Relaxed structures from a DFT study of the etch step (*Ge)2(*SiCl)SiCl + Cl(g) → (*Ge)2SiCl2 + *SiCl• (Cl• breaking the Si-Si dimer bond; Ge in place of two of the site's Si neighbours) on Si(100)-(2×1), with one Cl on each dimer atom

They can include metastable forms and reference structures, such as a clean host or a free molecule. Learned potentials proposed many of the starting structures, and made any amorphous part.

A slab (Cl9Ge2H16Si54, net moment 1 μB), relaxed in r2SCAN+rVV10 with the first 32 atoms held:
81
Lattice="10.8715 0 0 0 10.8715 0 0 0 27.5" pbc="T T F"
H 0.805 0.805 6.004
H 6.24 0.804 6
H 1.913 1.913 6.004
H 7.35 1.914 6
H 3.523 3.523 6.004
H 8.958 3.522 6
H 4.63 4.63 6.004
H 10.068 4.632 6
H 0.804 6.24 6
H 6.241 6.241 6.004
H 1.914 7.35 6
H 7.348 7.348 6.004
H 3.522 8.958 6
H 8.959 8.959 6.004
H 4.632 10.068 6
H 10.066 10.066 6.004
Si 0 0 6.927
Si 5.436 0 6.927
Si 2.718 2.718 6.927
Si 8.154 2.718 6.927
Si 0 5.436 6.927
Si 5.436 5.436 6.927
Si 2.718 8.154 6.927
Si 8.154 8.154 6.927
Si 4.077 1.359 8.286
Si 9.513 1.359 8.286
Si 1.359 4.077 8.286
Si 6.795 4.077 8.286
Si 4.077 6.795 8.286
Si 9.513 6.795 8.286
Si 1.359 9.513 8.286
Si 6.795 9.513 8.286
Si 8.117 0.028 9.643
Si 5.453 2.696 9.648
Si 10.862 2.737 9.642
Si 2.703 5.445 9.644
Si 8.181 5.413 9.642
Si 0.022 8.128 9.64
Si 5.41 8.186 9.638
Si 2.74 10.853 9.646
Si 1.377 1.371 10.935
Si 4.077 4.068 10.943
Si 6.797 6.809 10.902
Si 9.505 9.514 10.902
Si 6.774 1.355 11.095
Si 9.528 4.071 11.073
Si 1.361 6.782 11.067
Si 4.074 9.518 11.084
Si 10.865 0.008 12.216
Si 5.451 5.453 12.219
Si 8.148 8.165 12.231
Si 2.737 2.704 12.294
Si 8.165 2.714 12.461
Si 0.009 5.433 12.476
Si 2.704 8.156 12.457
Si 5.41 10.869 12.52
Si 1.245 9.55 13.649
Si 9.559 1.254 13.705
Si 6.772 4.184 13.669
Si 9.456 6.87 13.688
Si 6.86 9.445 13.731
Si 4.021 1.448 13.812
Ge 1.427 3.998 13.827
Ge 4.139 6.738 13.764
Si 5.061 3.245 14.943
Si 7.685 5.953 14.921
Si 10.368 8.646 14.92
Si 8.659 10.34 14.938
Si 0.382 2.178 15.016
Si 3.29 4.911 15.048
Si 5.99 7.654 14.964
Si 2.397 0.895 15.471
Cl 2.733 9.88 16.293
Cl 5.971 2.72 16.718
Cl 10.417 2.842 16.775
Cl 10.787 8.066 16.848
Cl 2.829 5.546 16.948
Cl 8.169 5.518 16.869
Cl 5.613 8.095 16.937
Cl 8.214 10.784 16.896
Cl 2.819 2.043 17.166

A slab (Cl9Ge2H16Si54, net moment 1 μB), relaxed in r2SCAN+rVV10 with the first 32 atoms held:
81
Lattice="10.8715 0 0 0 10.8715 0 0 0 27.5" pbc="T T F"
H 0.805 0.805 6.004
H 6.24 0.804 6
H 1.913 1.913 6.004
H 7.35 1.914 6
H 3.523 3.523 6.004
H 8.958 3.522 6
H 4.63 4.63 6.004
H 10.068 4.632 6
H 0.804 6.24 6
H 6.241 6.241 6.004
H 1.914 7.35 6
H 7.348 7.348 6.004
H 3.522 8.958 6
H 8.959 8.959 6.004
H 4.632 10.068 6
H 10.066 10.066 6.004
Si 0 0 6.927
Si 5.436 0 6.927
Si 2.718 2.718 6.927
Si 8.154 2.718 6.927
Si 0 5.436 6.927
Si 5.436 5.436 6.927
Si 2.718 8.154 6.927
Si 8.154 8.154 6.927
Si 4.077 1.359 8.286
Si 9.513 1.359 8.286
Si 1.359 4.077 8.286
Si 6.795 4.077 8.286
Si 4.077 6.795 8.286
Si 9.513 6.795 8.286
Si 1.359 9.513 8.286
Si 6.795 9.513 8.286
Si 8.132 0.022 9.644
Si 5.459 2.695 9.643
Si 10.85 2.74 9.643
Si 8.174 5.415 9.643
Si 2.698 5.456 9.644
Si 0.019 8.135 9.64
Si 5.414 8.173 9.643
Si 2.74 10.85 9.642
Si 1.357 1.358 10.922
Si 4.081 4.076 10.924
Si 6.794 6.793 10.925
Si 9.512 9.513 10.923
Si 6.796 1.359 11.082
Si 9.51 4.076 11.077
Si 1.357 6.797 11.07
Si 4.077 9.512 11.076
Si 10.868 0.004 12.246
Si 2.732 2.705 12.238
Si 5.446 5.424 12.245
Si 8.151 8.156 12.245
Si 8.156 2.718 12.482
Si 10.856 5.456 12.463
Si 2.7 8.166 12.462
Si 5.438 10.866 12.476
Si 9.573 1.286 13.733
Si 4.01 1.414 13.723
Si 6.735 4.144 13.733
Si 9.44 6.864 13.726
Si 6.868 9.452 13.729
Si 1.287 9.579 13.721
Ge 1.403 4.005 13.754
Ge 4.141 6.748 13.763
Si 2.221 0.484 14.947
Si 10.37 8.653 14.939
Si 8.66 10.363 14.946
Si 0.49 2.168 14.977
Si 4.961 3.184 14.953
Si 3.255 4.899 14.984
Si 7.66 5.936 14.957
Si 5.979 7.672 14.976
Cl 5.485 2.631 16.854
Cl 0.001 2.653 16.911
Cl 2.678 5.356 16.918
Cl 8.171 5.418 16.877
Cl 0.009 8.146 16.866
Cl 5.481 8.184 16.895
Cl 2.735 10.841 16.869
Cl 8.176 10.851 16.883
Cl 4.559 5.379 19.016

A slab (Cl9Ge2H16Si54), relaxed in r2SCAN+rVV10 with the first 32 atoms held:
81
Lattice="10.8715 0 0 0 10.8715 0 0 0 27.5" pbc="T T F"
H 0.805 0.805 6.004
H 6.24 0.804 6
H 1.913 1.913 6.004
H 7.35 1.914 6
H 3.523 3.523 6.004
H 8.958 3.522 6
H 4.63 4.63 6.004
H 10.068 4.632 6
H 0.804 6.24 6
H 6.241 6.241 6.004
H 1.914 7.35 6
H 7.348 7.348 6.004
H 3.522 8.958 6
H 8.959 8.959 6.004
H 4.632 10.068 6
H 10.066 10.066 6.004
Si 0 0 6.927
Si 5.436 0 6.927
Si 2.718 2.718 6.927
Si 8.154 2.718 6.927
Si 0 5.436 6.927
Si 5.436 5.436 6.927
Si 2.718 8.154 6.927
Si 8.154 8.154 6.927
Si 4.077 1.359 8.286
Si 9.513 1.359 8.286
Si 1.359 4.077 8.286
Si 6.795 4.077 8.286
Si 4.077 6.795 8.286
Si 9.513 6.795 8.286
Si 1.359 9.513 8.286
Si 6.795 9.513 8.286
Si 8.139 0.015 9.645
Si 5.465 2.689 9.636
Si 10.863 2.731 9.635
Si 8.162 5.423 9.635
Si 2.692 5.462 9.635
Si 0.012 8.142 9.642
Si 5.422 8.162 9.635
Si 2.731 10.863 9.635
Si 1.359 1.36 10.944
Si 4.079 4.075 10.898
Si 6.793 6.794 10.944
Si 9.512 4.076 11.033
Si 4.078 9.513 11.033
Si 9.512 9.514 10.95
Si 6.8 1.354 11.076
Si 1.353 6.801 11.064
Si 2.743 2.724 12.216
Si 5.43 5.411 12.217
Si 0.002 0.009 12.263
Si 8.145 8.152 12.263
Si 8.188 2.708 12.438
Si 10.829 5.458 12.418
Si 2.695 8.196 12.418
Si 5.445 10.837 12.438
Si 9.57 1.29 13.748
Si 3.969 1.351 13.653
Ge 1.342 3.97 13.694
Si 6.803 4.184 13.654
Ge 4.184 6.812 13.694
Si 9.45 6.858 13.73
Si 6.864 9.455 13.748
Si 1.295 9.575 13.731
Si 5.394 2.759 14.808
Si 2.209 0.484 14.933
Si 2.784 5.37 14.914
Si 7.669 5.945 14.932
Si 10.364 8.66 14.915
Si 8.676 10.349 14.931
Si 0.49 2.153 14.966
Si 6 7.664 14.967
Cl 4.113 4.042 16.131
Cl 6.313 1.838 16.365
Cl 1.931 6.223 16.542
Cl 2.813 0.013 16.851
Cl 0.059 2.72 16.903
Cl 8.14 5.341 16.851
Cl 5.434 8.094 16.903
Cl 10.667 8.356 16.934
Cl 8.407 10.621 16.962

A slab (Cl9Ge2H16Si54), relaxed in r2SCAN+rVV10 with the first 32 atoms held:
81
Lattice="10.8715 0 0 0 10.8715 0 0 0 27.5" pbc="T T F"
H 0.805 0.805 6.004
H 6.24 0.804 6
H 1.913 1.913 6.004
H 7.35 1.914 6
H 3.523 3.523 6.004
H 8.958 3.522 6
H 4.63 4.63 6.004
H 10.068 4.632 6
H 0.804 6.24 6
H 6.241 6.241 6.004
H 1.914 7.35 6
H 7.348 7.348 6.004
H 3.522 8.958 6
H 8.959 8.959 6.004
H 4.632 10.068 6
H 10.066 10.066 6.004
Si 0 0 6.927
Si 5.436 0 6.927
Si 2.718 2.718 6.927
Si 8.154 2.718 6.927
Si 0 5.436 6.927
Si 5.436 5.436 6.927
Si 2.718 8.154 6.927
Si 8.154 8.154 6.927
Si 4.077 1.359 8.286
Si 9.513 1.359 8.286
Si 1.359 4.077 8.286
Si 6.795 4.077 8.286
Si 4.077 6.795 8.286
Si 9.513 6.795 8.286
Si 1.359 9.513 8.286
Si 6.795 9.513 8.286
Si 8.139 0.015 9.646
Si 5.465 2.689 9.636
Si 10.863 2.731 9.635
Si 8.162 5.423 9.635
Si 2.692 5.462 9.635
Si 0.012 8.142 9.642
Si 5.422 8.162 9.635
Si 2.731 10.863 9.635
Si 1.359 1.36 10.944
Si 4.079 4.075 10.898
Si 6.793 6.795 10.944
Si 9.512 4.076 11.033
Si 4.078 9.513 11.033
Si 9.512 9.513 10.951
Si 6.8 1.354 11.076
Si 1.353 6.801 11.063
Si 2.743 2.724 12.216
Si 5.43 5.411 12.216
Si 0.002 0.008 12.264
Si 8.145 8.152 12.263
Si 8.188 2.708 12.438
Si 10.829 5.458 12.418
Si 2.695 8.196 12.419
Si 5.445 10.837 12.438
Si 9.57 1.29 13.748
Si 3.969 1.351 13.653
Ge 1.342 3.97 13.694
Si 6.803 4.184 13.653
Ge 4.184 6.812 13.693
Si 9.45 6.858 13.73
Si 6.864 9.455 13.748
Si 1.295 9.575 13.731
Si 5.394 2.76 14.807
Si 2.209 0.484 14.933
Si 2.784 5.37 14.914
Si 7.669 5.945 14.932
Si 10.364 8.66 14.915
Si 8.677 10.349 14.931
Si 0.49 2.153 14.967
Si 6 7.664 14.967
Cl 4.113 4.042 16.131
Cl 6.314 1.838 16.363
Cl 1.931 6.225 16.541
Cl 2.813 0.013 16.852
Cl 0.06 2.72 16.903
Cl 8.14 5.341 16.851
Cl 5.433 8.095 16.903
Cl 10.666 8.356 16.934
Cl 8.408 10.622 16.962

A slab (Cl9Ge2H16Si54, net moment 1 μB), relaxed in r2SCAN+rVV10 with the first 32 atoms held:
81
Lattice="10.8715 0 0 0 10.8715 0 0 0 27.5" pbc="T T F"
H 0.805 0.805 6.004
H 6.24 0.804 6
H 1.913 1.913 6.004
H 7.35 1.914 6
H 3.523 3.523 6.004
H 8.958 3.522 6
H 4.63 4.63 6.004
H 10.068 4.632 6
H 0.804 6.24 6
H 6.241 6.241 6.004
H 1.914 7.35 6
H 7.348 7.348 6.004
H 3.522 8.958 6
H 8.959 8.959 6.004
H 4.632 10.068 6
H 10.066 10.066 6.004
Si 0 0 6.927
Si 5.436 0 6.927
Si 2.718 2.718 6.927
Si 8.154 2.718 6.927
Si 0 5.436 6.927
Si 5.436 5.436 6.927
Si 2.718 8.154 6.927
Si 8.154 8.154 6.927
Si 4.077 1.359 8.286
Si 9.513 1.359 8.286
Si 1.359 4.077 8.286
Si 6.795 4.077 8.286
Si 4.077 6.795 8.286
Si 9.513 6.795 8.286
Si 1.359 9.513 8.286
Si 6.795 9.513 8.286
Si 8.133 0.02 9.647
Si 5.461 2.693 9.641
Si 10.861 2.74 9.64
Si 8.17 5.422 9.638
Si 2.694 5.46 9.649
Si 0.018 8.136 9.648
Si 5.413 8.164 9.64
Si 2.731 10.855 9.638
Si 1.366 1.365 10.938
Si 4.081 4.073 10.919
Si 6.789 6.788 10.937
Si 9.511 9.514 10.939
Si 9.531 4.1 11.049
Si 4.053 9.494 11.05
Si 6.795 1.358 11.08
Si 1.354 6.8 11.087
Si 0.004 0.007 12.263
Si 2.75 2.714 12.254
Si 5.44 5.403 12.254
Si 8.147 8.15 12.262
Si 8.19 2.743 12.43
Si 5.41 10.836 12.43
Si 10.851 5.463 12.483
Si 2.691 8.173 12.484
Si 9.571 1.328 13.708
Si 4.006 1.364 13.698
Si 6.79 4.148 13.697
Si 6.825 9.454 13.708
Ge 1.412 3.991 13.759
Ge 4.163 6.74 13.759
Si 9.449 6.893 13.773
Si 1.261 9.577 13.773
Si 5.205 2.95 14.884
Si 8.576 10.449 14.886
Si 2.214 0.489 14.965
Si 0.483 2.174 14.987
Si 7.665 5.939 14.964
Si 5.98 7.67 14.987
Si 10.262 8.764 14.979
Si 2.794 5.359 15.131
Cl 1.472 6.686 15.978
Cl 5.885 2.272 16.689
Cl 8.117 0.034 16.834
Cl 2.75 0.003 16.892
Cl 0.002 2.695 16.917
Cl 3.572 4.573 16.877
Cl 8.152 5.404 16.891
Cl 5.458 8.151 16.917
Cl 10.407 8.619 17.04
